Relaxed structures from a DFT study of AlMe3 adsorbed on α-cristobalite SiO2(101) with 4.9 OCH3 per nm²

They can include metastable forms and reference structures, such as a clean host or a free molecule. Learned potentials proposed many of the starting structures, and made any amorphous part.

A slab (AlC11H41O64Si32), relaxed in r2SCAN+rVV10 with the first 40 atoms held:
149
Lattice="12.8567 0 0 -2.0524 12.6918 0 0 0 31" pbc="T T F"
H 7.08 2.814 5
H 3.353 5.987 5
H -0.375 9.16 5
H 8.755 12.333 5
H 1.73 0.184 5.474
H 10.859 3.357 5.474
H 7.132 6.53 5.474
H 3.405 9.703 5.474
O 5.86 1.102 6.332
O 2.133 4.275 6.332
O 11.262 7.448 6.332
O 7.535 10.621 6.332
Si 6.589 2.542 6.355
Si 2.862 5.715 6.355
Si -0.866 8.888 6.355
Si 8.264 12.061 6.355
Si 2.254 0.294 6.843
O 9.267 0.518 6.773
Si 11.383 3.467 6.843
O 5.539 3.691 6.773
Si 7.656 6.64 6.843
O 1.812 6.864 6.773
Si 3.929 9.813 6.843
O 10.941 10.037 6.773
O 0 2.816 6.898
O 9.129 5.989 6.898
O 5.402 9.162 6.898
O 1.675 12.335 6.898
Si 5.232 0.017 7.345
O 2.383 1.84 7.29
Si 1.505 3.19 7.345
O 11.512 5.013 7.29
Si 10.634 6.363 7.345
O 7.785 8.186 7.29
Si 6.907 9.536 7.345
O 4.058 11.358 7.29
O 7.806 2.577 7.414
O 4.078 5.75 7.414
O 0.351 8.923 7.414
O 9.48 12.096 7.414
Si 9.108 1.722 7.843
Si 5.375 4.888 7.843
Si 1.647 8.064 7.843
Si 10.776 11.237 7.842
O 10.41 2.674 7.863
O 6.676 5.847 7.867
O 2.953 9.018 7.867
O -0.772 12.187 7.867
O 5.268 0.64 8.839
O 1.543 3.833 8.827
O 10.684 7.004 8.825
O 6.92 10.151 8.847
O 8.931 1.139 9.335
O 5.174 4.252 9.313
O 1.436 7.47 9.327
O 10.547 10.637 9.32
O 9.411 5.23 10.234
Si 4.733 0.332 10.329
O 0.306 2.059 10.267
Si 1.008 3.514 10.317
Si 10.125 6.677 10.304
O 5.662 8.419 10.348
Si 6.417 9.844 10.35
O 1.982 11.568 10.307
O 9.075 7.824 10.731
Si 9.576 1.307 10.811
O 3.68 1.455 10.795
Si 5.803 4.388 10.794
O -0.049 4.641 10.775
Si 2.055 7.582 10.813
O -0.189 10.094 10.798
Si -1.666 10.753 10.795
O 5.363 10.983 10.825
O 11.039 0.639 10.884
O 7.283 3.755 10.87
O 3.53 6.926 10.852
O 5.921 5.942 11.21
Si 12.561 0.988 11.316
O 9.684 2.847 11.265
Si 8.783 4.191 11.309
Si 5.04 7.287 11.309
O 2.182 9.129 11.286
Si 1.299 10.486 11.286
O -1.518 12.292 11.26
O 5.965 0.371 11.384
O 2.239 3.561 11.363
O 11.336 6.713 11.374
O 7.638 9.879 11.398
O 8.598 0.491 11.804
Si 3.507 2.689 11.835
O 4.847 3.601 11.83
Si -0.235 5.855 11.833
O 1.094 6.79 11.832
Si 8.93 9.009 11.83
O 10.255 9.945 11.829
Si 5.244 12.261 11.796
O 8.84 4.906 12.748
O -0.162 1.658 12.774
O 5.085 7.844 12.828
O 1.287 11.154 12.765
H 3.934 10.155 12.856
O 3.211 2.202 13.345
O -0.508 5.362 13.341
O 8.682 8.441 13.314
O 5.113 11.798 13.385
H 6.971 4.474 13.571
H 7.496 6.181 13.639
H 7.41 2.098 13.743
H 0.76 3.751 13.711
C 7.824 5.143 13.713
H -0.421 10.43 13.712
H 4.353 0.521 13.785
H 4.722 6.025 13.796
C 4.303 10.648 13.751
H 8.332 11.829 13.801
H 10.067 6.995 13.886
C 4.537 7.098 13.91
C 0.656 10.533 13.879
H 10.783 12.597 13.905
C -0.053 0.991 14.027
H 3.457 7.264 13.979
H 9.108 2.24 14.141
C 0.47 4.708 14.146
H 1.08 9.541 14.072
C 4.167 1.529 14.164
H 5.11 2.08 14.206
C 9.71 7.981 14.19
H 10.55 8.681 14.202
H 1.36 5.335 14.26
H 4.94 9.961 14.301
H 3.479 10.993 14.369
H 0.866 1.324 14.512
C 8.154 1.848 14.509
H 11.942 1.248 14.644
H 8.243 4.952 14.701
C 7.827 11.607 14.748
H 5.012 7.438 14.831
H 7.678 10.522 14.773
H 0.817 11.166 14.752
Al 6.133 12.606 14.919
H 0.027 4.537 15.127
H 3.753 1.464 15.17
H 9.285 7.925 15.192
H 7.886 2.43 15.398
H 8.534 11.843 15.551
H 3.926 12.502 16.308
C 4.949 12.126 16.431
H 4.876 11.059 16.66
H 5.332 12.607 17.34

A slab (AlC11H41O64Si32), relaxed in r2SCAN+rVV10 with the first 40 atoms held:
149
Lattice="12.8567 0 0 -2.0524 12.6918 0 0 0 31" pbc="T T F"
H 7.08 2.814 5
H 3.353 5.987 5
H -0.375 9.16 5
H 8.755 12.333 5
H 1.73 0.184 5.474
H 10.859 3.357 5.474
H 7.132 6.53 5.474
H 3.405 9.703 5.474
O 5.86 1.102 6.332
O 2.133 4.275 6.332
O 11.262 7.448 6.332
O 7.535 10.621 6.332
Si 6.589 2.542 6.355
Si 2.862 5.715 6.355
Si -0.866 8.888 6.355
Si 8.264 12.061 6.355
Si 2.254 0.294 6.843
O 9.267 0.518 6.773
Si 11.383 3.467 6.843
O 5.539 3.691 6.773
Si 7.656 6.64 6.843
O 1.812 6.864 6.773
Si 3.929 9.813 6.843
O 10.941 10.037 6.773
O 0 2.816 6.898
O 9.129 5.989 6.898
O 5.402 9.162 6.898
O 1.675 12.335 6.898
Si 5.232 0.017 7.345
O 2.383 1.84 7.29
Si 1.505 3.19 7.345
O 11.512 5.013 7.29
Si 10.634 6.363 7.345
O 7.785 8.186 7.29
Si 6.907 9.536 7.345
O 4.058 11.358 7.29
O 7.806 2.577 7.414
O 4.078 5.75 7.414
O 0.351 8.923 7.414
O 9.48 12.096 7.414
Si 9.107 1.722 7.843
Si 5.37 4.888 7.84
Si 1.652 8.064 7.845
Si 10.776 11.238 7.841
O 10.409 2.676 7.864
O 6.678 5.841 7.866
O 2.952 9.024 7.865
O -0.773 12.188 7.867
O 5.273 0.647 8.836
O 1.549 3.833 8.826
O 10.682 6.967 8.844
O 6.931 10.161 8.843
O 8.932 1.134 9.334
O 5.12 4.253 9.299
O 1.478 7.471 9.335
O 10.548 10.642 9.32
Si 4.727 0.353 10.325
O 0.286 2.108 10.302
Si 1.02 3.547 10.323
Si 10.137 6.693 10.339
O 5.651 8.422 10.305
Si 6.411 9.843 10.339
O 1.945 11.605 10.298
O 9.403 5.26 10.368
O 7.276 3.716 10.706
O 9.104 7.868 10.727
Si 9.57 1.295 10.812
O 3.689 1.492 10.783
Si 5.808 4.38 10.753
O -0.018 4.701 10.758
Si 2.097 7.619 10.822
O -0.199 10.101 10.809
Si -1.665 10.784 10.791
O 5.356 10.981 10.814
O 11.037 0.635 10.884
O 3.567 6.967 10.918
O 5.969 5.936 11.148
O -1.499 12.329 11.232
Si 12.553 1.007 11.322
O 9.674 2.835 11.275
Si 8.714 4.141 11.314
Si 5.105 7.284 11.314
O 2.202 9.176 11.259
Si 1.291 10.512 11.281
O 5.956 0.368 11.384
O 2.251 3.589 11.368
O 11.35 6.743 11.413
O 7.622 9.873 11.403
O 8.591 0.478 11.805
Si 3.525 2.718 11.834
O 4.871 3.62 11.824
Si -0.193 5.899 11.834
O 1.115 6.851 11.84
Si 8.941 9.042 11.831
O 10.236 10.018 11.841
Si 5.233 12.253 11.793
O -0.197 1.641 12.8
O 8.424 4.675 12.803
O 5.263 7.829 12.825
H 3.934 10.132 12.808
O 1.275 11.17 12.764
O 3.231 2.221 13.34
O -0.428 5.375 13.34
O 8.765 8.428 13.312
O 5.095 11.778 13.378
H 9.858 5.914 13.639
H 6.483 6.348 13.643
H 0.787 3.73 13.725
H -0.4 10.358 13.702
C 4.274 10.622 13.716
H 4.343 0.526 13.798
C 9.359 4.966 13.836
H 10.109 4.179 13.921
C 5.724 7.072 13.945
C 0.668 10.523 13.877
H 10.762 12.54 13.864
C 12.664 0.92 14.028
H 7.587 2.2 13.998
H 10.692 8.096 14.037
H 8.237 11.526 13.954
H 9.316 1.946 14.063
H 5.155 2.076 14.144
C 0.579 4.726 14.117
H 1.504 5.311 14.121
H 1.145 9.559 14.081
C 4.197 1.55 14.151
C 9.736 8.527 14.35
H 4.894 9.933 14.283
H 3.431 10.966 14.308
H 4.886 6.551 14.415
H 11.712 1.066 14.542
H 0.624 1.301 14.643
C 8.383 1.741 14.596
H 9.878 9.569 14.642
H 6.165 7.769 14.657
H 0.787 11.171 14.746
H 8.804 5.03 14.772
H 7.448 10.299 14.933
C 7.684 11.367 14.889
Al 6.078 12.514 14.967
H 0.204 4.644 15.137
H 3.814 1.528 15.171
H 9.359 7.969 15.206
H 8.421 2.305 15.535
H 8.381 11.568 15.711
H 3.778 12.577 16.194
C 4.766 12.149 16.403
H 4.614 11.094 16.648
H 5.108 12.632 17.326

A slab (AlC11H41O64Si32), relaxed in r2SCAN+rVV10 with the first 40 atoms held:
149
Lattice="12.8567 0 0 -2.0524 12.6918 0 0 0 31" pbc="T T F"
H 7.08 2.814 5
H 3.353 5.987 5
H -0.375 9.16 5
H 8.755 12.333 5
H 1.73 0.184 5.474
H 10.859 3.357 5.474
H 7.132 6.53 5.474
H 3.405 9.703 5.474
O 5.86 1.102 6.332
O 2.133 4.275 6.332
O 11.262 7.448 6.332
O 7.535 10.621 6.332
Si 6.589 2.542 6.355
Si 2.862 5.715 6.355
Si -0.866 8.888 6.355
Si 8.264 12.061 6.355
Si 2.254 0.294 6.843
O 9.267 0.518 6.773
Si 11.383 3.467 6.843
O 5.539 3.691 6.773
Si 7.656 6.64 6.843
O 1.812 6.864 6.773
Si 3.929 9.813 6.843
O 10.941 10.037 6.773
O 0 2.816 6.898
O 9.129 5.989 6.898
O 5.402 9.162 6.898
O 1.675 12.335 6.898
Si 5.232 0.017 7.345
O 2.383 1.84 7.29
Si 1.505 3.19 7.345
O 11.512 5.013 7.29
Si 10.634 6.363 7.345
O 7.785 8.186 7.29
Si 6.907 9.536 7.345
O 4.058 11.358 7.29
O 7.806 2.577 7.414
O 4.078 5.75 7.414
O 0.351 8.923 7.414
O 9.48 12.096 7.414
Si 9.106 1.722 7.844
Si 5.371 4.888 7.84
Si 1.652 8.065 7.845
Si 10.776 11.238 7.841
O 10.409 2.676 7.864
O 6.678 5.841 7.866
O 2.952 9.024 7.865
O -0.773 12.188 7.867
O 5.273 0.648 8.835
O 1.548 3.832 8.827
O 10.682 6.968 8.844
O 6.929 10.161 8.843
O 8.931 1.135 9.335
O 5.12 4.253 9.298
O 1.478 7.472 9.335
O 10.549 10.642 9.32
Si 4.726 0.358 10.323
O 0.276 2.116 10.308
Si 1.016 3.552 10.323
Si 10.135 6.697 10.339
O 5.645 8.429 10.31
Si 6.408 9.848 10.339
O 1.941 11.611 10.301
O 9.399 5.264 10.368
O 7.275 3.718 10.709
O 9.102 7.875 10.724
Si 9.569 1.297 10.814
O 3.689 1.5 10.776
Si 5.808 4.384 10.753
O -0.018 4.71 10.756
Si 2.096 7.622 10.822
O -0.199 10.102 10.812
Si -1.664 10.787 10.792
O 5.355 10.989 10.811
O 11.035 0.635 10.884
O 3.564 6.967 10.92
O 5.969 5.94 11.143
O -1.494 12.333 11.226
Si 12.55 1.006 11.323
O 9.674 2.839 11.273
Si 8.713 4.144 11.315
Si 5.102 7.286 11.315
O 2.203 9.18 11.256
Si 1.29 10.515 11.283
O 5.954 0.375 11.383
O 2.247 3.592 11.37
O 11.346 6.747 11.414
O 7.62 9.878 11.403
O 8.589 0.484 11.808
Si 3.524 2.724 11.83
O 4.868 3.628 11.825
Si -0.196 5.906 11.835
O 1.112 6.859 11.842
Si 8.939 9.048 11.83
O 10.233 10.026 11.84
Si 5.23 12.259 11.793
O -0.215 1.621 12.813
O 8.424 4.677 12.804
O 5.261 7.824 12.828
H 3.943 10.125 12.794
O 1.277 11.17 12.768
O 3.232 2.22 13.335
O -0.429 5.38 13.34
O 8.761 8.432 13.309
O 5.085 11.779 13.376
H 9.856 5.912 13.649
H 6.461 6.33 13.651
H -0.41 10.426 13.737
C 4.277 10.613 13.705
H 4.35 0.531 13.8
H 0.742 3.71 13.75
C 9.357 4.962 13.84
H 10.107 4.175 13.922
C 5.699 7.053 13.947
C 0.672 10.516 13.879
C -0.01 0.861 14.001
H 7.617 2.204 13.978
H 10.687 8.113 14.043
H 1.095 9.517 14.028
H 8.162 11.472 13.958
H 10.289 12.584 13.955
C 4.2 1.556 14.148
H 9.34 1.916 14.106
H 5.156 2.085 14.139
C 0.577 4.725 14.114
H 1.52 5.279 14.079
H 1.061 0.71 14.157
H 4.903 9.926 14.268
H 3.43 10.943 14.299
H 4.852 6.53 14.398
C 9.727 8.537 14.352
C 8.383 1.734 14.605
H 9.861 9.58 14.645
H 6.13 7.741 14.674
H 12.433 1.427 14.836
H 8.801 5.022 14.776
H 0.862 11.119 14.767
C 7.645 11.356 14.919
H 7.423 10.29 15.027
Al 6.045 12.513 14.978
H 0.224 4.689 15.145
H 3.817 1.537 15.169
H 9.35 7.976 15.206
H 8.399 2.302 15.543
H 8.367 11.61 15.705
H 3.724 12.587 16.165
C 4.707 12.159 16.394
H 4.549 11.105 16.641
H 5.033 12.646 17.321

A slab (AlC11H41O64Si32), relaxed in r2SCAN+rVV10 with the first 40 atoms held:
149
Lattice="12.8567 0 0 -2.0524 12.6918 0 0 0 31" pbc="T T F"
H 7.08 2.814 5
H 3.353 5.987 5
H -0.375 9.16 5
H 8.755 12.333 5
H 1.73 0.184 5.474
H 10.859 3.357 5.474
H 7.132 6.53 5.474
H 3.405 9.703 5.474
O 5.86 1.102 6.332
O 2.133 4.275 6.332
O 11.262 7.448 6.332
O 7.535 10.621 6.332
Si 6.589 2.542 6.355
Si 2.862 5.715 6.355
Si -0.866 8.888 6.355
Si 8.264 12.061 6.355
Si 2.254 0.294 6.843
O 9.267 0.518 6.773
Si 11.383 3.467 6.843
O 5.539 3.691 6.773
Si 7.656 6.64 6.843
O 1.812 6.864 6.773
Si 3.929 9.813 6.843
O 10.941 10.037 6.773
O 0 2.816 6.898
O 9.129 5.989 6.898
O 5.402 9.162 6.898
O 1.675 12.335 6.898
Si 5.232 0.017 7.345
O 2.383 1.84 7.29
Si 1.505 3.19 7.345
O 11.512 5.013 7.29
Si 10.634 6.363 7.345
O 7.785 8.186 7.29
Si 6.907 9.536 7.345
O 4.058 11.358 7.29
O 7.806 2.577 7.414
O 4.078 5.75 7.414
O 0.351 8.923 7.414
O 9.48 12.096 7.414
Si 9.109 1.721 7.843
Si 5.376 4.891 7.841
Si 1.65 8.064 7.847
Si 10.773 11.235 7.839
O 10.407 2.679 7.864
O 6.678 5.848 7.865
O 2.952 9.022 7.865
O -0.774 12.184 7.867
O 1.532 3.834 8.825
O 10.673 7.01 8.825
O 6.938 10.161 8.836
O 5.271 0.62 8.854
O 8.948 1.127 9.333
O 5.178 4.264 9.313
O 1.465 7.473 9.337
O 10.513 10.623 9.307
Si 4.704 0.372 10.347
O 0.23 2.134 10.309
Si 0.976 3.566 10.316
O 9.307 5.351 10.289
Si 10.097 6.759 10.311
Si 6.392 9.913 10.331
O 1.88 11.644 10.346
O 5.588 8.516 10.357
O -0.061 4.727 10.736
O 9.082 7.944 10.713
O 5.378 11.111 10.727
Si 9.566 1.34 10.814
O 3.7 1.558 10.766
Si 5.809 4.449 10.789
Si 2.056 7.629 10.834
O -0.238 10.078 10.778
Si -1.694 10.781 10.773
O 7.274 3.777 10.878
O 3.532 6.989 10.94
O 11.017 0.658 10.955
O 5.953 6.016 11.146
O 9.705 2.9 11.195
O -1.496 12.335 11.154
Si 12.556 1.003 11.335
Si 8.775 4.219 11.305
Si 5.061 7.347 11.338
O 2.157 9.19 11.264
Si 1.228 10.517 11.291
O 5.899 0.365 11.45
O 2.206 3.619 11.362
O 11.305 6.773 11.382
O 7.596 9.962 11.399
O 8.52 0.631 11.824
Si 3.502 2.779 11.818
O 4.824 3.715 11.833
Si -0.257 5.917 11.82
O 1.064 6.859 11.845
Si 8.893 9.103 11.832
Si 5.234 12.31 11.79
O 10.21 10.054 11.854
H 3.734 10.337 12.678
O -0.101 1.552 12.838
O 8.841 4.827 12.8
O 1.153 11.141 12.787
O 5.198 7.862 12.864
O 3.219 2.281 13.325
O -0.542 5.377 13.313
O 8.613 8.531 13.307
O 5.185 11.695 13.335
C 4.114 10.743 13.612
H 8.416 12.101 13.636
H 1.494 0.527 13.683
H 0.618 3.7 13.726
H -0.454 10.2 13.722
H 6.543 6.612 13.834
H 9.817 6.919 13.826
H 4.268 0.583 13.886
C 0.456 0.776 13.904
C 0.609 10.405 13.88
H 10.084 1.081 14.035
H 5.181 2.106 14.017
H 8.364 3.144 13.951
H 10.057 3.692 14.039
C 9.019 4.021 13.966
H 4.826 6.155 14.009
C 5.527 6.993 13.951
H 1.138 9.457 14.019
C 4.199 1.644 14.141
C 0.439 4.706 14.107
H 1.381 5.262 14.115
H 10.677 12.561 14.066
C 9.583 7.931 14.162
H 10.502 8.523 14.185
H 4.537 9.937 14.2
H 3.326 11.261 14.152
C 10.043 0.057 14.412
H 0.415 1.386 14.806
H 8.77 4.632 14.834
H 0.72 11.011 14.78
H 5.469 7.577 14.869
Al 6.243 12.082 15.012
H 0.052 4.646 15.124
H 6.777 9.555 15.061
H 3.892 1.747 15.181
H 9.158 7.899 15.165
H 10.726 0.006 15.269
H 7.006 1.628 15.424
C 6.411 10.277 15.801
C 7.073 0.652 15.917
H 6.05 0.275 16.024
H 5.515 9.859 16.27
H 7.176 10.318 16.586
H 7.427 0.85 16.936

A slab (AlC11H41O64Si32), relaxed in r2SCAN+rVV10 with the first 40 atoms held:
149
Lattice="12.8567 0 0 -2.0524 12.6918 0 0 0 31" pbc="T T F"
H 7.08 2.814 5
H 3.353 5.987 5
H -0.375 9.16 5
H 8.755 12.333 5
H 1.73 0.184 5.474
H 10.859 3.357 5.474
H 7.132 6.53 5.474
H 3.405 9.703 5.474
O 5.86 1.102 6.332
O 2.133 4.275 6.332
O 11.262 7.448 6.332
O 7.535 10.621 6.332
Si 6.589 2.542 6.355
Si 2.862 5.715 6.355
Si -0.866 8.888 6.355
Si 8.264 12.061 6.355
Si 2.254 0.294 6.843
O 9.267 0.518 6.773
Si 11.383 3.467 6.843
O 5.539 3.691 6.773
Si 7.656 6.64 6.843
O 1.812 6.864 6.773
Si 3.929 9.813 6.843
O 10.941 10.037 6.773
O 0 2.816 6.898
O 9.129 5.989 6.898
O 5.402 9.162 6.898
O 1.675 12.335 6.898
Si 5.232 0.017 7.345
O 2.383 1.84 7.29
Si 1.505 3.19 7.345
O 11.512 5.013 7.29
Si 10.634 6.363 7.345
O 7.785 8.186 7.29
Si 6.907 9.536 7.345
O 4.058 11.358 7.29
O 7.806 2.577 7.414
O 4.078 5.75 7.414
O 0.351 8.923 7.414
O 9.48 12.096 7.414
Si 9.104 1.718 7.843
Si 5.378 4.892 7.846
Si 1.649 8.064 7.845
Si 10.777 11.237 7.838
O 10.407 2.673 7.866
O 6.679 5.848 7.865
O 2.952 9.021 7.864
O -0.775 12.192 7.866
O 5.266 0.659 8.828
O 1.535 3.807 8.838
O 10.665 7.005 8.827
O 6.933 10.171 8.833
O 8.904 1.115 9.325
O 5.196 4.297 9.337
O 1.46 7.469 9.332
O 10.569 10.621 9.313
Si 4.711 0.425 10.323
Si 0.976 3.606 10.339
O 9.34 5.343 10.334
Si 10.114 6.763 10.322
O 5.605 8.509 10.34
Si 6.375 9.929 10.326
O 1.892 11.697 10.344
O 0.195 2.196 10.406
O 3.69 1.607 10.723
O -0.031 4.808 10.698
O 9.087 7.942 10.724
O 5.359 11.111 10.74
Si 9.535 1.29 10.802
Si 5.807 4.476 10.824
Si 2.066 7.656 10.819
Si -1.65 10.812 10.782
O 10.998 0.614 10.879
O 7.276 3.814 10.932
O 3.533 6.988 10.921
O -0.188 10.133 10.859
O -1.492 12.375 11.149
O 9.687 2.853 11.187
O 5.944 6.036 11.222
O 2.222 9.219 11.201
Si 12.503 1.006 11.337
Si 8.8 4.196 11.327
Si 5.047 7.375 11.344
Si 1.312 10.548 11.308
O 5.93 0.469 11.383
O 2.202 3.652 11.394
O 11.327 6.817 11.383
O 7.595 9.971 11.388
O 8.548 0.555 11.846
Si 3.495 2.786 11.817
Si -0.232 5.955 11.83
Si 8.908 9.134 11.803
O 10.222 10.083 11.836
Si 5.174 12.306 11.82
O 4.815 3.729 11.859
O 1.067 6.935 11.86
O 8.927 4.763 12.842
O 1.343 11.128 12.821
O 12.558 1.465 12.891
O 5.115 7.945 12.857
O 3.213 2.228 13.307
O -0.444 5.337 13.279
O 8.652 8.598 13.308
O 4.897 11.776 13.32
H 4.253 0.471 13.708
H 3.233 6.116 13.699
H 9.824 6.935 13.741
H 6.077 10.113 13.722
H 9.966 12.305 13.709
H 10.145 3.397 13.828
H 2.149 4.756 13.829
C 12.659 0.476 13.916
H 5.741 6.224 13.862
H 0.032 9.944 13.922
C 1.067 10.306 13.947
H 0.838 0.136 14.005
H 5.165 1.969 14.008
C 9.207 3.941 13.968
C 5.676 7.306 13.998
H 1.745 9.447 13.98
C 4.178 1.499 14.067
H 8.4 3.224 14.146
C 9.654 7.956 14.093
H 10.596 8.509 14.055
C 5.886 11.116 14.106
H 6.822 11.681 14.114
H 6.676 7.701 14.177
C 2.712 5.484 14.419
H 9.293 4.593 14.84
H 1.209 10.906 14.845
H 12.35 0.931 14.854
H 4.402 4.22 14.851
Al -0.033 5.294 14.936
H 5.035 7.519 14.855
H 2.036 6.175 14.951
H 3.847 1.502 15.106
H 0.817 2.908 15.138
H 9.301 7.933 15.125
H 5.504 11.044 15.124
C 3.648 4.789 15.394
H -0.093 7.833 15.351
C 0.197 3.555 15.764
H 12.086 3.055 15.88
C -0.311 6.942 15.946
H 3.105 4.091 16.033
H 4.162 5.506 16.036
H 11.504 7.028 16.274
H 0.646 3.609 16.759
H 0.303 6.986 16.851

A slab (AlC11H41O64Si32), relaxed in r2SCAN+rVV10 with the first 40 atoms held:
149
Lattice="12.8567 0 0 -2.0524 12.6918 0 0 0 31" pbc="T T F"
H 7.08 2.814 5
H 3.353 5.987 5
H -0.375 9.16 5
H 8.755 12.333 5
H 1.73 0.184 5.474
H 10.859 3.357 5.474
H 7.132 6.53 5.474
H 3.405 9.703 5.474
O 5.86 1.102 6.332
O 2.133 4.275 6.332
O 11.262 7.448 6.332
O 7.535 10.621 6.332
Si 6.589 2.542 6.355
Si 2.862 5.715 6.355
Si -0.866 8.888 6.355
Si 8.264 12.061 6.355
Si 2.254 0.294 6.843
O 9.267 0.518 6.773
Si 11.383 3.467 6.843
O 5.539 3.691 6.773
Si 7.656 6.64 6.843
O 1.812 6.864 6.773
Si 3.929 9.813 6.843
O 10.941 10.037 6.773
O 0 2.816 6.898
O 9.129 5.989 6.898
O 5.402 9.162 6.898
O 1.675 12.335 6.898
Si 5.232 0.017 7.345
O 2.383 1.84 7.29
Si 1.505 3.19 7.345
O 11.512 5.013 7.29
Si 10.634 6.363 7.345
O 7.785 8.186 7.29
Si 6.907 9.536 7.345
O 4.058 11.358 7.29
O 7.806 2.577 7.414
O 4.078 5.75 7.414
O 0.351 8.923 7.414
O 9.48 12.096 7.414
Si 9.102 1.718 7.837
Si 5.378 4.89 7.848
Si 10.776 11.236 7.846
O 10.407 2.672 7.867
O 6.681 5.846 7.862
Si 1.657 8.065 7.856
O 2.95 9.031 7.861
O -0.777 12.191 7.868
O 5.242 0.663 8.826
O 1.5 3.82 8.832
O 10.675 7.003 8.827
O 6.922 10.212 8.815
O 8.883 1.09 9.304
O 5.201 4.276 9.33
O 10.562 10.636 9.334
O 1.534 7.487 9.361
O 5.571 8.469 10.178
Si 4.654 0.423 10.309
Si 0.933 3.59 10.325
O 9.319 5.313 10.285
Si 10.084 6.732 10.299
Si 6.294 9.904 10.269
O 1.799 11.707 10.287
O 0.167 2.164 10.364
O 3.648 1.612 10.727
O -0.087 4.774 10.726
O 9.029 7.902 10.671
O 5.262 11.06 10.718
Si 9.486 1.267 10.788
Si 5.788 4.487 10.826
Si -1.717 10.802 10.834
O 10.95 0.596 10.89
Si 2.079 7.691 10.879
O 7.254 3.817 10.978
O -0.253 10.145 10.963
O 3.548 7.081 11.125
O 9.656 2.827 11.156
O 5.933 6.048 11.168
O -1.578 12.356 11.245
Si 12.448 1.016 11.339
Si 8.793 4.182 11.313
O 2.155 9.261 11.267
Si 1.262 10.601 11.332
O 5.873 0.439 11.371
O 2.159 3.656 11.37
O 11.271 6.807 11.39
Si 5.118 7.438 11.366
O 7.508 9.942 11.352
Si 8.807 9.094 11.725
O 8.478 0.533 11.81
Si 3.457 2.807 11.808
O 4.779 3.74 11.847
Si -0.27 5.965 11.815
O 1.033 6.924 11.846
O 10.118 10.028 11.845
Si 5.12 12.261 11.788
O 9.03 4.762 12.804
O 5.499 8.103 12.754
O 1.355 11.288 12.796
O 12.503 1.583 12.854
O 8.46 8.439 13.222
O 3.134 2.27 13.298
O -0.555 5.42 13.308
O 4.927 11.667 13.279
H 10.177 3.287 13.715
H 0.411 3.615 13.666
H 4.413 0.705 13.769
H 9.671 6.828 13.764
H 10.471 8.429 13.782
H 0.85 0.26 13.909
C 9.334 3.947 13.933
C -0.113 0.768 13.997
C 0.39 4.637 14.043
H 1.394 5.064 13.975
H 6.994 5.508 14.006
C 9.559 7.881 14.011
H 0.932 9.616 13.979
C 1.488 10.557 14.01
H 11.949 0.026 14.125
H 3.146 8.058 14.142
Al 6.646 8.062 14.072
H 6.782 0.845 14.198
C 4.104 1.68 14.152
H 8.463 3.354 14.228
H 2.542 10.34 14.199
H 4.978 2.331 14.252
C 5.077 12.521 14.41
H 3.216 6.354 14.556
H 6.124 12.565 14.716
H 9.602 4.607 14.757
C 6.814 6.246 14.791
H 6.966 10.491 14.829
H 1.094 11.172 14.82
H -0.094 1.421 14.87
H 0.876 7.305 14.948
C 3.049 7.352 14.968
H 3.649 1.551 15.135
H 0.077 4.639 15.087
H 9.3 8.012 15.059
H 4.487 12.11 15.229
H 5.861 5.978 15.263
C 6.597 9.579 15.304
H 7.585 6.108 15.556
H 5.579 9.792 15.646
C 1.695 7.461 15.655
H 3.863 7.554 15.667
H 1.559 8.444 16.11
H 7.202 9.408 16.201
H 1.589 6.719 16.449
